Relaxed structures from a DFT study of ZnEt2 adsorbed on amorphous HfO2 with 6.7 OH per nm²

They can include metastable forms and reference structures, such as a clean host or a free molecule. Learned potentials proposed many of the starting structures, and made any amorphous part.

A slab (C4H24Hf28O63Zn), relaxed in r2SCAN+rVV10 with the first 49 atoms held:
120
Lattice="11.0452 0 0 -0.3012 10.8186 0 0 0 37" pbc="T T F"
H 3.936 6.808 5
O 4.146 7.473 5.655
H 0.503 1.544 6.021
H 2.618 3.776 6.006
O 1.034 0.885 6.479
O 1.971 3.436 6.627
H 6.892 8.544 6.691
O 1.544 9.102 6.869
O 9.528 8.735 7.066
Hf 3.057 7.979 7.209
H 4.377 10.627 7.22
O 2.018 6.307 7.3
O 4.565 9.685 7.311
O 6.901 8.257 7.61
Hf -0.088 9.996 7.559
O 10.165 4.413 7.75
Hf 2.333 1.742 7.914
O 4.261 1.958 7.916
Hf 1.026 4.792 7.981
H 6.879 6.044 7.958
O 9.872 0.572 8.287
O 6.962 5.309 8.578
O 7.571 2.533 8.751
Hf 8.725 8.243 8.782
O 1.72 0.124 8.932
Hf 5.617 9.168 9.042
O 1.548 3.061 9.13
Hf 8.717 4.309 9.109
O 3.958 7.954 9.117
Hf 5.618 2.347 9.356
O 9.403 6.454 9.389
O 10.53 9.066 9.431
O 5.564 0.263 9.567
Hf 8.797 1.012 9.78
O 7.66 9.826 9.836
O 0.983 5.385 9.872
O 5.046 4.194 9.951
O 6.887 7.56 9.973
O 9.74 2.813 10.215
Hf 6.206 5.764 10.69
O 1.466 8.172 10.661
Hf 0.733 10.249 10.7
Hf -0.152 6.857 10.828
Hf 0.517 3.438 10.92
O 7.726 4.499 10.956
O 4.279 2.079 11.061
O 6.846 1.814 11.203
Hf 3.387 7.977 11.179
O 5.192 9.052 11.168
O 9.962 0.168 11.256
O 0.984 1.48 11.337
O 4.168 6.113 11.326
Hf 5.157 0.3 11.638
O 10.299 5.039 11.595
O 2.799 10.182 11.55
Hf 4.02 4.003 11.762
O 9.403 8.091 11.81
Hf 7.381 8.689 11.754
O 2.083 3.878 12.163
O 6.732 6.881 12.46
O 6.697 10.454 12.502
Hf 7.477 3.124 12.604
O 5.771 4.248 12.592
O 0.453 9.902 12.726
O 0.395 6.865 12.918
Hf 10.788 1.066 12.984
O -0.074 3.157 13.229
O 3.021 8.113 13.243
O 8.856 1.73 13.27
O 4.439 0.146 13.536
Hf 10.241 5.148 13.581
O 8.281 4.721 13.774
Hf 10.164 8.597 13.765
Hf 2.25 10.091 13.76
H 5.75 4.927 13.858
O 7.918 8.737 13.874
O 3.2 5.211 14.011
O 1.569 1.228 14.066
O 6.551 1.865 14.071
Hf 7.909 0.136 14.156
Hf 1.863 3.332 14.165
O 3.897 2.87 14.269
Hf 7.459 6.658 14.368
Hf 1.933 6.803 14.376
O 9.624 10.518 14.354
O 9.49 6.83 14.642
O 0.757 5.044 14.826
O 5.844 5.369 14.779
O 0.995 8.624 14.854
Hf 4.914 1.353 15.081
O 3.107 10.708 15.712
O 6.244 10.785 15.747
Hf 4.203 4.701 15.794
O 2.397 3.576 16.242
O 2.972 6.476 16.167
O 6.902 7.386 16.175
H 6.169 9.928 16.191
H 9.452 4.432 16.547
H 7.702 4.543 16.495
H 8.824 9.671 16.491
H 2.496 10.771 16.453
O 5.123 2.864 16.57
H 1.722 4.1 16.689
H 6.224 6.865 16.651
H 3.159 6.941 16.986
H 0.196 9.33 17.147
H 5.826 2.929 17.22
C 8.554 4.437 17.175
O 4.997 5.59 17.435
C 9.089 9.313 17.493
H 8.485 3.432 17.617
Zn 8.678 7.404 17.572
H 10.93 0.04 17.776
C 10.512 9.769 17.833
H 5.642 5.199 18.028
C 8.616 5.551 18.223
H 8.371 9.804 18.165
H -0.251 9.468 18.845
H 9.469 5.375 18.887
H 7.738 5.487 18.883

A slab (C4H24Hf28O63Zn), relaxed in r2SCAN+rVV10 with the first 49 atoms held:
120
Lattice="11.0452 0 0 -0.3012 10.8186 0 0 0 37" pbc="T T F"
H 3.936 6.808 5
O 4.146 7.473 5.655
H 0.503 1.544 6.021
H 2.618 3.776 6.006
O 1.034 0.885 6.479
O 1.971 3.436 6.627
H 6.892 8.544 6.691
O 1.544 9.102 6.869
O 9.528 8.735 7.066
Hf 3.057 7.979 7.209
H 4.377 10.627 7.22
O 2.018 6.307 7.3
O 4.565 9.685 7.311
O 6.901 8.257 7.61
Hf -0.088 9.996 7.559
O 10.165 4.413 7.75
Hf 2.333 1.742 7.914
O 4.261 1.958 7.916
Hf 1.026 4.792 7.981
H 6.879 6.044 7.958
O 9.872 0.572 8.287
O 6.962 5.309 8.578
O 7.571 2.533 8.751
Hf 8.725 8.243 8.782
O 1.72 0.124 8.932
Hf 5.617 9.168 9.042
O 1.548 3.061 9.13
Hf 8.717 4.309 9.109
O 3.958 7.954 9.117
Hf 5.618 2.347 9.356
O 9.403 6.454 9.389
O 10.53 9.066 9.431
O 5.564 0.263 9.567
Hf 8.797 1.012 9.78
O 7.66 9.826 9.836
O 0.983 5.385 9.872
O 5.046 4.194 9.951
O 6.887 7.56 9.973
O 9.74 2.813 10.215
Hf 6.206 5.764 10.69
O 1.466 8.172 10.661
Hf 0.733 10.249 10.7
Hf -0.152 6.857 10.828
Hf 0.517 3.438 10.92
O 7.726 4.499 10.956
O 4.279 2.079 11.061
O 6.846 1.814 11.203
Hf 3.387 7.977 11.179
O 5.192 9.052 11.168
O 9.969 0.169 11.252
O 0.99 1.481 11.339
O 4.167 6.114 11.327
Hf 5.162 0.298 11.637
O 10.295 5.04 11.588
O 2.797 10.185 11.556
Hf 4.024 3.994 11.772
O 9.405 8.095 11.823
Hf 7.381 8.679 11.76
O 2.08 3.901 12.157
O 6.736 6.878 12.457
O 6.702 10.45 12.505
Hf 7.479 3.135 12.594
O 5.78 4.269 12.587
O 0.451 9.906 12.73
O 0.405 6.861 12.915
Hf 10.787 1.065 12.981
O -0.07 3.155 13.213
O 3.019 8.118 13.246
O 8.856 1.734 13.255
O 4.454 0.136 13.537
Hf 10.253 5.143 13.574
O 8.29 4.726 13.777
H 5.724 4.989 13.831
Hf 10.17 8.605 13.778
Hf 2.255 10.095 13.758
O 7.909 8.727 13.9
O 3.195 5.23 14.016
O 1.564 1.23 14.069
O 6.553 1.881 14.063
Hf 1.863 3.331 14.149
Hf 7.906 0.153 14.154
O 3.895 2.873 14.176
Hf 7.489 6.651 14.381
Hf 1.926 6.811 14.378
O 9.612 10.525 14.364
O 9.523 6.819 14.633
O 0.761 5.032 14.829
O 5.819 5.426 14.755
O 0.997 8.64 14.856
Hf 4.904 1.391 15.056
H 9.683 3.157 15.735
O 3.116 10.738 15.709
O 6.556 0.014 15.762
Hf 4.203 4.739 15.788
O 2.442 3.544 16.221
O 2.962 6.493 16.173
H 6.146 10 16.236
H 7.493 4.242 16.256
O 7.154 7.167 16.297
H 2.505 10.813 16.448
O 5.167 2.916 16.523
H 9.303 8.975 16.463
H 8.731 2.074 16.737
C 9.229 3.055 16.727
H 1.76 4.029 16.7
H 6.401 6.75 16.758
H 6.032 3.055 16.931
C 8.271 4.213 17.024
H 3.111 6.941 17.009
Zn 9.037 6.031 17.218
H 0.111 7.347 17.251
H 10.048 2.996 17.449
O 4.982 5.6 17.451
C 9.658 8.879 17.495
H 10.401 9.671 17.647
C 10.206 7.482 17.783
H 7.767 4.026 17.987
H 5.518 5.097 18.068
H 8.792 9.106 18.123
H 10.449 7.39 18.847

A slab (C4H24Hf28O63Zn), relaxed in r2SCAN+rVV10 with the first 49 atoms held:
120
Lattice="11.0452 0 0 -0.3012 10.8186 0 0 0 37" pbc="T T F"
H 3.936 6.808 5
O 4.146 7.473 5.655
H 0.503 1.544 6.021
H 2.618 3.776 6.006
O 1.034 0.885 6.479
O 1.971 3.436 6.627
H 6.892 8.544 6.691
O 1.544 9.102 6.869
O 9.528 8.735 7.066
Hf 3.057 7.979 7.209
H 4.377 10.627 7.22
O 2.018 6.307 7.3
O 4.565 9.685 7.311
O 6.901 8.257 7.61
Hf -0.088 9.996 7.559
O 10.165 4.413 7.75
Hf 2.333 1.742 7.914
O 4.261 1.958 7.916
Hf 1.026 4.792 7.981
H 6.879 6.044 7.958
O 9.872 0.572 8.287
O 6.962 5.309 8.578
O 7.571 2.533 8.751
Hf 8.725 8.243 8.782
O 1.72 0.124 8.932
Hf 5.617 9.168 9.042
O 1.548 3.061 9.13
Hf 8.717 4.309 9.109
O 3.958 7.954 9.117
Hf 5.618 2.347 9.356
O 9.403 6.454 9.389
O 10.53 9.066 9.431
O 5.564 0.263 9.567
Hf 8.797 1.012 9.78
O 7.66 9.826 9.836
O 0.983 5.385 9.872
O 5.046 4.194 9.951
O 6.887 7.56 9.973
O 9.74 2.813 10.215
Hf 6.206 5.764 10.69
O 1.466 8.172 10.661
Hf 0.733 10.249 10.7
Hf -0.152 6.857 10.828
Hf 0.517 3.438 10.92
O 7.726 4.499 10.956
O 4.279 2.079 11.061
O 6.846 1.814 11.203
Hf 3.387 7.977 11.179
O 5.192 9.052 11.168
O 9.957 0.166 11.264
O 0.978 1.479 11.336
O 4.179 6.116 11.331
O 2.799 10.174 11.549
Hf 5.161 0.302 11.635
O 10.297 5.037 11.593
Hf 4.016 4.007 11.75
O 9.407 8.104 11.778
Hf 7.388 8.688 11.756
O 2.087 3.852 12.164
O 6.778 6.856 12.488
O 6.69 10.451 12.495
Hf 7.477 3.127 12.614
O 5.754 4.231 12.61
O 0.454 9.911 12.726
O 0.394 6.874 12.905
Hf 10.79 1.069 12.991
O -0.075 3.16 13.241
O 3.031 8.109 13.242
O 8.857 1.729 13.256
O 4.42 0.184 13.524
Hf 10.211 5.162 13.576
Hf 10.156 8.607 13.739
O 8.27 4.699 13.779
Hf 2.249 10.097 13.756
H 5.766 4.868 13.893
O 7.963 8.773 13.852
O 3.183 5.174 14.006
Hf 7.915 0.136 14.143
O 1.576 1.229 14.068
O 6.561 1.872 14.098
Hf 1.85 3.341 14.175
O 3.882 2.854 14.382
Hf 7.387 6.699 14.426
Hf 1.926 6.806 14.364
O 9.635 10.532 14.395
O 9.442 6.856 14.569
O 0.734 5.071 14.827
O 5.848 5.3 14.825
O 0.992 8.614 14.855
Hf 4.944 1.307 15.11
H 5.095 7.661 15.385
O 6.028 7.896 15.486
O 3.135 10.643 15.698
O 6.239 10.698 15.702
Hf 4.187 4.63 15.791
H 6.064 9.743 15.867
H 8.238 5.21 16.093
O 3.113 6.545 16.083
O 2.332 3.624 16.272
H 2.594 10.601 16.491
O 5.099 2.795 16.628
H 1.658 4.183 16.674
H 3.221 6.971 16.941
C 8.066 5.783 17.017
H 9.89 6.989 17.029
H 5.803 2.879 17.274
Zn 6.567 7.074 17.438
O 4.913 5.453 17.53
H 4.117 8.934 17.481
H 7.63 4.991 17.648
C 9.416 6.199 17.613
H 10.13 5.367 17.663
H 5.196 4.928 18.281
C 4.369 8.66 18.512
H 6.41 9.367 18.504
H 9.293 6.58 18.63
C 5.874 8.426 18.68
H 3.8 7.758 18.768
H 3.98 9.462 19.152
H 6.088 8.16 19.721
